Relaxed crystal structures

Al7C3N3 (P63mc), relaxed in PBEsol:
{"group": "P6_3mc", "cell": {"a": 3.235, "c": 31.885}, "sites": [["Al", "2a", 0, 0, 0], ["Al", "2a", 0, 0, 0.1305], ["Al", "2a", 0, 0, 0.2811], ["Al", "2b", "1/3", "2/3", 0.0728], ["Al", "2b", "1/3", "2/3", 0.2024], ["Al", "2b", "1/3", "2/3", 0.3591], ["Al", "2b", "1/3", "2/3", 0.9207], ["C", "2a", 0, 0, 0.0603], ["C", "2a", 0, 0, 0.389], ["C", "2b", "1/3", "2/3", 0.1411], ["N", "2a", 0, 0, 0.2232], ["N", "2b", "1/3", "2/3", 0.3012], ["N", "2b", "1/3", "2/3", 0.9778]]}

Cs2ZnOs(CN)6 (Fm-3m), relaxed in r2SCAN:
{"group": "Fm-3m", "cell": {"a": 10.614}, "sites": [["Cs", "8c", 0.25, 0.25, 0.25], ["Zn", "4a", 0, 0, 0], ["Os", "4b", 0.5, 0.5, 0.5], ["C", "24e", 0.31, 0, 0], ["N", "24e", 0.2, 0, 0]]}
